Relaxed structures from a DFT study of these cases:
- interstitial Cl in ScAl (Pm-3m)
- a neutral Al vacancy in ScAl (Pm-3m)
- Cl trapped at a vacancy of Al in ScAl (Pm-3m)
- a neutral Sc vacancy in ScAl (Pm-3m)
- Cl trapped at a vacancy of Sc in ScAl (Pm-3m)
- Cl migration by the interstitial mechanism in ScAl (Pm-3m)

They can include metastable forms, forms that only their symmetry keeps from distorting, and reference structures, such as a clean host or a free molecule. Many lattices were held, and may come from another functional. Learned potentials proposed many of the starting structures, and made any amorphous part.

A supercell (54 Al, 1 Cl and 53 Sc atoms), relaxed in r2SCAN:
108
Lattice="10.1124 0 10.1124 0 10.1124 10.1124 0 -10.1124 10.1124" pbc="T T T"
Al 1.627 -1.622 5.015
Al 1.687 1.608 5.054
Sc 0.019 -3.358 6.737
Sc 3.369 -0.028 6.742
Sc 3.373 3.334 6.739
Sc 0.037 3.365 6.728
Sc 3.349 -3.303 6.763
Al 1.679 -5.041 8.435
Al 5.058 1.609 8.42
Al 1.681 1.658 8.433
Al 1.686 5.035 8.429
Al 1.655 -1.643 8.464
Al 5.093 -1.622 8.483
Sc 0.023 -6.816 10.087
Sc 0.02 -3.352 10.092
Sc 3.379 -3.361 10.096
Sc 3.352 -0.004 10.123
Sc 3.387 3.361 10.077
Sc 6.834 0.073 10.199
Al 9.904 0.186 10.318
Al 1.682 -8.522 11.715
Al 1.691 -5.067 11.746
Al 1.57 8.563 11.678
Al 5.048 -5.067 11.754
Al 1.679 -1.69 11.79
Al 5.075 -1.679 11.752
Al 8.468 -1.652 11.754
Al 1.716 1.709 11.813
Al 5.044 1.678 11.797
Cl 8.408 2.888 11.82
Al 1.72 5.02 11.776
Al 5.028 5.068 11.769
Sc 3.388 -3.385 13.447
Sc 10.024 0.073 13.385
Sc 0.021 6.753 13.433
Sc 3.319 6.789 13.448
Sc 0.061 -6.75 13.517
Sc 3.344 -6.751 13.488
Sc 6.684 -6.683 13.545
Sc 0.053 -3.391 13.506
Sc 6.744 -3.36 13.48
Sc 3.382 -0.029 13.476
Sc 6.724 -0.006 13.5
Sc 6.681 3.34 13.549
Sc 0.031 3.384 13.499
Sc 3.397 3.393 13.512
Sc 6.688 6.693 13.537
Al 1.699 -1.691 15.125
Al 8.477 -1.68 15.148
Al 1.725 1.663 15.138
Al 5.051 -8.469 15.174
Al 8.472 -5.06 15.178
Al 1.724 -5.016 15.224
Al 4.985 -4.995 15.239
Al 5.024 -1.706 15.198
Al 4.993 1.646 15.23
Al 8.436 1.676 15.184
Al 1.702 5.074 15.187
Al 4.98 5.101 15.246
Al 8.456 5.072 15.199
Al 5.059 8.433 15.164
Sc 6.774 -3.382 16.838
Sc 6.748 -0.032 16.839
Sc 6.714 3.393 16.827
Sc 6.738 -6.749 16.879
Sc 0.017 -3.299 16.923
Sc 3.286 -3.276 16.941
Sc 3.306 -0.038 16.918
Sc 10.105 -0.01 16.878
Sc 0.04 3.324 16.871
Sc 3.312 3.336 16.911
Sc 6.775 6.791 16.905
Al 8.505 -8.52 18.54
Al 8.477 -5.065 18.533
Al 5.003 -5.019 18.503
Al 5.101 -1.688 18.527
Al 8.43 -1.689 18.548
Al 5.088 1.662 18.494
Al 8.411 1.706 18.506
Al 8.447 5.024 18.505
Al 5.038 5.073 18.521
Al 1.586 1.51 18.643
Al 8.543 8.56 18.656
Al 1.479 -1.468 18.753
Sc 6.706 -6.754 20.166
Sc 6.717 -3.39 20.174
Sc 3.304 -3.301 20.211
Sc 3.472 -0.011 20.233
Sc 6.771 0.017 20.244
Sc 3.354 3.32 20.184
Sc 6.727 3.382 20.192
Sc 10.108 3.353 20.226
Sc 10.095 6.702 20.243
Sc 6.788 6.754 20.204
Sc 10.067 0.032 20.271
Al 8.427 -4.794 21.911
Al 8.4 -1.759 21.937
Al 5.11 -1.731 21.91
Al 5.092 1.728 21.934
Al 8.403 5.007 21.931
Al 8.378 1.766 21.96
Sc 3.371 -0.027 23.545
Sc 6.745 -0.002 23.593
Sc 10.095 0.014 23.565
Al 8.431 -1.731 25.228
Al 8.409 1.722 25.248
Sc 10.108 -0.016 26.875
Sc 6.79 -0.03 26.965
